Relaxed structures from a DFT study of Al on Hf's site in HfO2 (P21/c)

They can include metastable forms and reference structures, such as a clean host or a free molecule. Learned potentials proposed many of the starting structures, and made any amorphous part.

A periodic cell (AlHf47O96, charge -1), relaxed in HSE06:
144
Lattice="-4.2463 10.3485 -5.2284 4.2463 10.3485 5.2284 11.134 -5.1742 -5.2284" pbc="T T T"
Hf 7.783 7.553 -8.93
O 6.216 6.438 -7.959
O 6.701 3.921 -7.721
O 6.681 9.105 -7.725
O 8.53 1.701 -7.057
O 3.408 6.876 -7.049
O 8.528 6.88 -7.045
Hf 5.11 2.804 -6.76
Hf -0.002 7.971 -6.76
Hf 5.113 7.989 -6.76
Hf 7.335 0.21 -6.326
Hf 2.211 5.391 -6.314
Hf 7.344 5.391 -6.312
Hf 2.236 10.59 -6.331
Hf 7.275 10.634 -6.321
O 9.046 -0.888 -6.028
O 3.926 4.296 -6.019
O 9.046 4.284 -6.003
O -1.2 9.455 -6.026
O 3.924 9.471 -6.021
O 9.026 9.482 -6.028
O 5.761 1.326 -5.354
O 10.895 11.685 -5.352
O 5.745 11.854 -5.424
O 10.912 -3.842 -5.349
O 10.89 1.338 -5.342
O 0.643 6.502 -5.341
O 5.776 6.524 -5.347
O 10.894 6.512 -5.338
O 0.639 11.678 -5.35
O 6.24 3.848 -5.112
O 1.118 9.014 -5.105
O 6.231 9.06 -5.11
O 6.408 14.36 -4.922
O 8.076 0.874 -4.458
O 8.076 6.043 -4.422
O 2.966 6.064 -4.435
O -2.161 11.232 -4.438
O 2.947 11.231 -4.438
O 8.055 11.242 -4.443
Hf 9.77 10.137 -4.162
Hf 4.666 10.163 -4.151
Hf 9.791 -0.21 -4.135
Hf 9.77 4.921 -4.086
Hf 4.676 4.96 -4.137
Hf -0.449 10.133 -4.142
Hf 9.798 15.317 -4.147
Hf 6.9 2.36 -3.704
Hf 11.98 2.379 -3.662
Hf 12.018 7.53 -3.696
Hf 1.782 7.552 -3.696
Hf 6.893 7.553 -3.704
Hf 1.77 12.72 -3.697
Hf 12.023 12.725 -3.703
Hf 6.886 12.762 -3.73
O 8.602 -1.687 -3.397
O 8.602 3.427 -3.391
O 3.483 3.474 -3.404
O -1.641 8.649 -3.401
O 8.607 8.642 -3.413
O 3.497 8.658 -3.405
O -1.637 13.819 -3.411
O 3.475 13.814 -3.386
O 8.644 13.814 -3.401
O 5.329 1.255 -2.732
O 10.397 1.264 -2.735
O 0.207 6.432 -2.725
O 5.347 6.421 -2.737
O 10.455 6.401 -2.728
O 0.198 11.602 -2.729
O 5.329 11.604 -2.745
O 10.456 11.602 -2.74
O 5.347 16.764 -2.731
O 5.802 -1.254 -2.497
O 0.667 3.913 -2.486
O 5.806 3.902 -2.5
O 0.674 9.087 -2.479
O 5.812 9.088 -2.496
O 10.922 9.081 -2.503
O 0.673 14.269 -2.496
O 10.826 3.829 -2.4
O 5.781 14.243 -2.442
O 2.525 1.7 -1.822
O 7.679 1.694 -1.843
O 12.781 1.695 -1.831
O 2.534 6.87 -1.825
O 7.668 6.858 -1.835
O 12.766 6.859 -1.831
O 2.516 12.037 -1.821
O 7.648 12.057 -1.822
O 2.535 17.207 -1.841
Al 9.218 2.72 -1.711
Hf -0.918 2.788 -1.526
Hf 4.234 2.805 -1.524
Hf -0.903 7.981 -1.518
Hf 4.253 7.959 -1.525
Hf 9.368 7.973 -1.526
Hf 4.221 13.146 -1.512
Hf -0.908 13.168 -1.515
Hf 1.336 0.209 -1.091
Hf 6.564 5.318 -1.092
Hf 11.543 5.33 -1.073
Hf 1.327 5.394 -1.078
Hf 1.324 10.565 -1.073
Hf 6.469 10.571 -1.1
Hf 1.332 15.738 -1.086
O 8.289 4.174 -0.82
O 3.039 4.288 -0.79
O 13.31 4.291 -0.793
O 3.041 9.446 -0.786
O 8.172 9.458 -0.797
O 3.034 14.63 -0.775
O 4.926 6.477 -0.13
O 10.018 6.528 -0.118
O 4.895 11.669 -0.12
O 0.229 3.848 0.123
O 5.371 3.835 0.113
O 5.366 9.001 0.113
O 10.492 9.025 0.114
O 0.223 14.201 0.117
O 5.355 14.192 0.14
O 0.246 19.369 0.111
O 0.222 9.03 0.16
O 7.246 6.027 0.759
O 2.073 6.069 0.796
O 12.384 6.11 0.778
O 2.093 11.237 0.786
O 7.208 11.227 0.793
O 2.083 16.416 0.788
Hf 8.958 4.9 1.07
Hf 3.791 4.969 1.077
Hf 3.791 10.115 1.084
Hf 8.922 10.129 1.085
Hf 3.789 15.304 1.1
Hf 6.041 7.515 1.502
Hf 11.151 7.536 1.518
Hf 6.018 12.716 1.532
O 7.741 8.629 1.81
O 2.574 8.663 1.837
O 2.595 13.817 1.822
O 4.457 6.433 2.485
O 4.452 11.596 2.494
O 4.927 9.08 2.719
Hf 3.351 7.982 3.693

A periodic cell (AlHf47O96, charge -1), relaxed in DD-r2SCAN (22% exact exchange):
144
Lattice="-4.2408 10.328 -5.2028 4.2408 10.328 5.2028 11.0645 -5.164 -5.2028" pbc="T T T"
Hf 7.717 7.545 -8.885
O 6.155 6.427 -7.914
O 6.65 3.919 -7.688
O 6.631 9.094 -7.691
O 8.453 1.72 -7.003
O 3.355 6.885 -6.996
O 8.451 6.889 -6.992
Hf 5.066 2.798 -6.725
Hf -0.021 7.955 -6.726
Hf 5.069 7.973 -6.725
Hf 7.279 0.209 -6.294
Hf 2.179 5.379 -6.282
Hf 7.287 5.38 -6.28
Hf 2.204 10.569 -6.299
Hf 7.219 10.611 -6.287
O 8.998 -0.863 -6.013
O 3.902 4.309 -6.006
O 8.998 4.299 -5.99
O -1.199 9.457 -6.012
O 3.901 9.474 -6.007
O 8.976 9.484 -6.013
O 5.692 11.826 -5.384
O 10.836 -3.83 -5.316
O 5.71 1.327 -5.321
O 10.813 1.34 -5.307
O 0.617 6.495 -5.308
O 5.724 6.514 -5.314
O 10.816 6.502 -5.304
O 0.613 11.66 -5.317
O 10.819 11.665 -5.32
O 6.2 3.841 -5.091
O 1.104 8.998 -5.085
O 6.192 9.039 -5.089
O 6.366 14.326 -4.906
O 8.008 0.855 -4.418
O 2.925 6.036 -4.395
O 8.008 6.015 -4.382
O -2.177 11.193 -4.398
O 2.906 11.195 -4.399
O 7.988 11.203 -4.401
Hf 9.731 -0.201 -4.112
Hf 9.712 4.919 -4.066
Hf 4.643 4.957 -4.116
Hf -0.458 10.119 -4.121
Hf 9.711 10.123 -4.139
Hf 4.635 10.153 -4.132
Hf 9.739 15.292 -4.125
Hf 6.852 2.361 -3.685
Hf 1.762 7.544 -3.677
Hf 6.847 7.543 -3.685
Hf 11.947 7.523 -3.677
Hf 1.748 12.701 -3.677
Hf 6.839 12.741 -3.709
Hf 11.951 12.706 -3.684
Hf 11.907 2.381 -3.641
O 8.563 -1.699 -3.395
O 8.563 3.404 -3.391
O 3.469 3.451 -3.403
O -1.63 8.616 -3.4
O 3.483 8.627 -3.405
O 8.569 8.607 -3.412
O -1.627 13.775 -3.409
O 3.459 13.773 -3.381
O 8.603 13.77 -3.4
O 5.286 1.254 -2.712
O 10.324 1.269 -2.709
O 0.191 6.422 -2.704
O 5.306 6.409 -2.717
O 10.39 6.39 -2.708
O 0.181 11.581 -2.708
O 5.287 11.583 -2.721
O 10.389 11.58 -2.72
O 5.306 16.731 -2.713
O 5.773 -1.246 -2.489
O 0.663 3.91 -2.478
O 5.776 3.899 -2.492
O 0.67 9.074 -2.472
O 5.783 9.076 -2.489
O 10.867 9.069 -2.495
O 0.667 14.246 -2.488
O 10.773 3.828 -2.394
O 5.751 14.219 -2.435
O 2.493 1.719 -1.795
O 7.624 1.708 -1.821
O 12.7 1.712 -1.803
O 2.502 6.878 -1.798
O 7.612 6.864 -1.808
O 12.685 6.869 -1.804
O 2.483 12.035 -1.793
O 7.591 12.054 -1.794
O 2.505 17.193 -1.815
Al 9.168 2.709 -1.708
Hf -0.916 2.783 -1.516
Hf 4.209 2.799 -1.515
Hf 4.229 7.944 -1.517
Hf -0.902 7.965 -1.508
Hf 9.319 7.956 -1.517
Hf -0.908 13.141 -1.506
Hf 4.197 13.12 -1.502
Hf 1.324 0.208 -1.085
Hf 6.528 5.306 -1.086
Hf 11.483 5.32 -1.068
Hf 1.315 5.384 -1.071
Hf 1.312 10.543 -1.066
Hf 6.431 10.549 -1.093
Hf 1.32 15.706 -1.08
O 8.256 4.177 -0.831
O 3.033 4.302 -0.801
O 13.255 4.305 -0.805
O 3.036 9.449 -0.798
O 8.142 9.461 -0.808
O 3.029 14.622 -0.785
O 4.894 6.469 -0.123
O 9.961 6.516 -0.111
O 4.863 11.651 -0.111
O 0.233 3.842 0.119
O 5.35 3.829 0.108
O 5.346 8.985 0.108
O 10.447 9.007 0.109
O 0.228 14.173 0.113
O 5.335 14.165 0.136
O 0.251 19.331 0.106
O 0.227 9.013 0.154
O 2.051 6.042 0.811
O 7.201 6.001 0.77
O 12.313 6.084 0.792
O 2.07 11.198 0.801
O 7.16 11.188 0.808
O 2.061 16.367 0.803
Hf 8.92 4.894 1.064
Hf 3.776 4.966 1.073
Hf 3.777 10.102 1.08
Hf 8.882 10.115 1.081
Hf 3.775 15.281 1.097
Hf 6.015 7.506 1.495
Hf 11.098 7.527 1.512
Hf 5.99 12.697 1.526
O 2.579 8.629 1.813
O 7.721 8.596 1.785
O 2.601 13.774 1.798
O 4.435 6.422 2.479
O 4.429 11.574 2.489
O 4.918 9.067 2.702
Hf 3.347 7.966 3.676

A periodic cell (AlHf47O96, charge -1), relaxed in r2SCAN:
144
Lattice="-4.2421 10.3633 -5.2226 4.2421 10.3633 5.2226 11.0983 -5.1817 -5.2226" pbc="T T T"
Hf 7.748 7.565 -8.921
O 6.179 6.449 -7.946
O 6.682 3.933 -7.715
O 6.663 9.126 -7.718
O 8.485 1.726 -7.027
O 3.376 6.91 -7.02
O 8.484 6.913 -7.017
Hf 5.09 2.813 -6.75
Hf -0.008 7.987 -6.749
Hf 5.094 8.006 -6.749
Hf 7.304 0.215 -6.32
Hf 2.193 5.403 -6.308
Hf 7.312 5.404 -6.306
Hf 2.217 10.61 -6.325
Hf 7.245 10.652 -6.312
O 9.026 -0.865 -6.039
O 3.919 4.324 -6.031
O 9.026 4.314 -6.015
O -1.193 9.49 -6.037
O 3.918 9.508 -6.032
O 9.006 9.516 -6.037
O 5.714 11.876 -5.411
O 10.867 -3.842 -5.339
O 5.727 1.333 -5.344
O 10.844 1.346 -5.33
O 0.624 6.517 -5.331
O 5.742 6.538 -5.337
O 10.847 6.525 -5.327
O 0.62 11.7 -5.339
O 10.849 11.706 -5.342
O 6.225 3.854 -5.109
O 1.118 9.028 -5.101
O 6.218 9.071 -5.106
O 6.391 14.377 -4.923
O 8.036 0.859 -4.433
O 8.036 6.036 -4.397
O 2.94 6.057 -4.409
O -2.173 11.232 -4.413
O 2.924 11.235 -4.415
O 8.016 11.241 -4.416
Hf 9.742 10.153 -4.152
Hf 9.762 -0.208 -4.127
Hf 9.741 4.93 -4.08
Hf 4.661 4.969 -4.129
Hf -0.451 10.148 -4.134
Hf 4.652 10.179 -4.144
Hf 9.77 15.34 -4.139
Hf 6.87 2.364 -3.702
Hf 11.94 2.384 -3.658
Hf 11.978 7.543 -3.692
Hf 1.769 7.564 -3.693
Hf 6.866 7.564 -3.701
Hf 1.756 12.74 -3.693
Hf 11.983 12.744 -3.7
Hf 6.859 12.781 -3.726
O 8.586 -1.705 -3.41
O 8.584 3.416 -3.405
O 3.48 3.463 -3.418
O -1.63 8.645 -3.415
O 8.592 8.637 -3.427
O 3.494 8.656 -3.419
O -1.627 13.823 -3.424
O 3.471 13.819 -3.396
O 8.628 13.817 -3.416
O 5.298 1.258 -2.726
O 10.349 1.272 -2.722
O 0.192 6.442 -2.717
O 5.319 6.43 -2.729
O 10.415 6.409 -2.721
O 0.183 11.62 -2.721
O 5.301 11.622 -2.737
O 10.414 11.619 -2.733
O 5.319 16.787 -2.725
O 5.793 -1.25 -2.496
O 0.672 3.924 -2.485
O 5.796 3.912 -2.499
O 0.678 9.106 -2.478
O 5.803 9.107 -2.495
O 10.899 9.1 -2.502
O 0.677 14.296 -2.495
O 10.801 3.838 -2.397
O 5.772 14.268 -2.442
O 2.503 1.725 -1.8
O 7.643 1.714 -1.826
O 12.734 1.718 -1.809
O 2.512 6.901 -1.803
O 7.634 6.888 -1.813
O 12.718 6.892 -1.808
O 2.494 12.076 -1.798
O 7.613 12.096 -1.799
O 2.515 17.253 -1.819
Al 9.196 2.719 -1.712
Hf -0.915 2.797 -1.521
Hf 4.223 2.814 -1.518
Hf -0.9 7.997 -1.512
Hf 4.243 7.975 -1.52
Hf 9.344 7.989 -1.521
Hf -0.905 13.191 -1.51
Hf 4.211 13.169 -1.506
Hf 1.327 0.214 -1.091
Hf 6.546 5.329 -1.092
Hf 11.508 5.342 -1.074
Hf 1.318 5.407 -1.077
Hf 1.315 10.584 -1.072
Hf 6.446 10.591 -1.1
Hf 1.323 15.765 -1.086
O 8.274 4.193 -0.834
O 3.039 4.316 -0.807
O 13.285 4.32 -0.81
O 3.043 9.48 -0.802
O 8.16 9.493 -0.814
O 3.035 14.672 -0.791
O 4.902 6.492 -0.126
O 9.981 6.54 -0.114
O 4.871 11.691 -0.115
O 5.364 3.841 0.112
O 0.237 3.854 0.121
O 5.362 9.014 0.111
O 10.474 9.038 0.112
O 0.232 14.221 0.116
O 5.35 14.213 0.138
O 0.255 19.397 0.109
O 0.23 9.043 0.159
O 7.217 6.022 0.776
O 2.056 6.062 0.817
O 12.342 6.104 0.799
O 2.075 11.236 0.806
O 7.177 11.226 0.813
O 2.066 16.423 0.809
Hf 8.939 4.906 1.071
Hf 3.784 4.978 1.079
Hf 3.786 10.131 1.086
Hf 8.902 10.144 1.087
Hf 3.783 15.327 1.103
Hf 6.024 7.526 1.5
Hf 11.12 7.548 1.516
Hf 6 12.735 1.53
O 7.734 8.625 1.79
O 2.58 8.659 1.818
O 2.602 13.82 1.802
O 4.438 6.443 2.486
O 4.432 11.613 2.496
O 4.928 9.098 2.714
Hf 3.35 7.998 3.692
